Relaxed point defects in TiC (Fm-3m)

Each is one defect in a periodic cell, named by the atoms that it adds and removes. Nearby atoms may have rearranged, and its site needn't be the most stable one. Unless it was free, the lattice is the bulk crystal's, which may come from another functional.

Cu in place of one Ti atom (C36CuTi35), relaxed in r2SCAN:
72
Lattice="0 -4.3277 8.6555 8.6555 0 4.3277 -4.3277 8.6555 0" pbc="T T T"
Cu 0.004 0.002 0.001
C -2.16 4.33 0.001
Ti 2.156 0.002 2.149
C 0.003 0.001 2.186
Ti 0.003 2.154 2.154
C 2.159 2.159 2.157
Ti -2.158 4.33 2.162
C 0.003 4.336 2.163
C -2.168 6.501 2.158
Ti 0.003 6.497 2.167
C 0.003 -2.162 4.329
Ti 0.001 0.001 4.337
C 2.173 0.001 4.334
Ti 4.323 -0.001 4.328
C 6.474 0.001 4.328
Ti -2.16 2.166 4.329
C 0.002 2.168 4.332
Ti 2.163 2.167 4.329
C 4.326 2.172 4.328
Ti 6.511 2.154 4.329
C -2.163 4.33 4.322
Ti 0.002 4.331 4.327
C 2.165 4.327 4.327
Ti 4.332 4.322 4.326
Ti -2.163 6.491 4.329
C -0.003 6.496 4.329
Ti 2.18 6.505 4.329
C 4.332 6.473 4.328
Ti 0.004 -2.178 6.504
C 2.161 -2.17 6.501
Ti 4.331 -2.162 6.493
C 0.003 0.007 6.487
Ti 2.169 0.002 6.497
C 4.328 0 6.495
Ti 6.507 0.002 6.481
C -2.168 2.174 6.499
Ti 0.003 2.17 6.491
C 2.167 2.166 6.493
Ti 4.332 2.161 6.494
C 6.503 2.158 6.486
Ti -2.172 4.33 6.505
C 0.006 4.331 6.491
Ti 2.166 4.33 6.489
C 4.332 4.325 6.499
C 2.174 6.501 6.485
Ti 4.331 6.51 6.481
Ti 4.334 4.33 8.649
Ti 2.155 -2.173 8.657
C 4.338 -2.165 8.657
Ti 6.498 -2.16 8.657
C 0.003 -2.141 8.657
Ti 0.003 0.01 8.659
C 2.169 0.005 8.658
Ti 4.333 0.001 8.658
C 6.498 0.002 8.663
Ti -2.177 2.177 8.656
C 0.008 2.16 8.657
Ti 2.172 2.164 8.657
C 4.333 2.164 8.654
C -2.14 4.33 8.657
Ti 0.012 4.332 8.658
C 2.161 4.33 8.652
C 4.331 -4.326 10.82
Ti 4.332 -2.165 10.818
C 6.502 -2.169 10.828
Ti 2.167 0.002 10.821
C 4.331 -0.005 10.823
Ti 6.493 0.002 10.823
C 2.175 2.172 10.828
Ti 4.331 2.178 10.832
Ti 2.18 4.329 10.837
C 4.332 4.33 10.8

Cu in place of one C atom (C35CuTi36), relaxed in r2SCAN:
72
Lattice="0 -4.3277 8.6555 8.6555 0 4.3277 -4.3277 8.6555 0" pbc="T T T"
Ti 0.012 0.01 0.009
C -2.165 4.33 0
Ti 2.157 -0.196 2.16
C 0.009 0.004 2.164
C 4.325 0.004 2.163
Ti -0.196 2.16 2.17
Cu 2.164 2.164 2.164
Ti -2.191 4.321 2.158
C 0.003 4.323 2.165
C -2.165 6.467 2.159
Ti 0 6.492 2.164
Ti 0.01 0.009 4.316
C 2.163 0.003 4.323
Ti 4.317 0.011 4.317
C 6.492 -0.003 4.327
C 0.004 2.164 4.319
C 4.323 2.165 4.325
Ti 6.492 2.164 4.328
C -2.167 4.329 4.328
Ti 0.009 4.316 4.318
C 2.164 4.319 4.324
Ti 4.316 4.318 4.318
Ti -2.158 6.465 4.321
C 0 6.491 4.33
Ti 2.168 6.522 4.344
C 4.328 6.492 4.328
Ti 2.16 2.17 4.524
Ti 0.007 -2.158 6.465
C 2.169 -2.165 6.467
C -0.003 0 6.491
Ti 2.164 0 6.492
C 4.33 0 6.492
Ti 6.461 -0.016 6.495
C -2.164 2.164 6.492
Ti -0.016 2.168 6.522
C 2.159 2.165 6.516
Ti 4.321 2.158 6.518
C 6.467 2.159 6.493
Ti -2.154 4.308 6.467
C 0 4.328 6.492
Ti 2.154 4.348 6.516
C 4.329 4.328 6.495
Ti 0.016 6.488 6.461
C 2.164 6.492 6.492
Ti 4.308 6.467 6.482
Ti 2.168 -2.17 8.459
Ti 6.516 -2.154 8.635
Ti -2.168 2.134 8.639
C 0.004 -2.165 8.659
C 4.324 -2.164 8.665
Ti 0.011 -0.011 8.666
C 2.165 -0.003 8.66
Ti 4.318 -0.009 8.667
C 6.492 0 8.655
C 0 2.165 8.653
Ti 2.158 2.191 8.662
C 4.328 2.167 8.654
Ti 6.467 2.154 8.676
C -2.164 4.337 8.659
Ti -0.009 4.34 8.665
C 2.167 4.326 8.655
Ti 4.328 4.328 8.655
C 4.327 6.489 8.657
Ti 4.524 -2.16 10.813
C 6.516 -2.159 10.818
C 4.319 -0.004 10.819
Ti 6.522 0.016 10.815
Ti 2.17 0.196 10.824
C 2.165 2.188 10.824
Ti 4.348 2.188 10.829
Ti 2.191 4.334 10.825
C 4.326 4.327 10.816
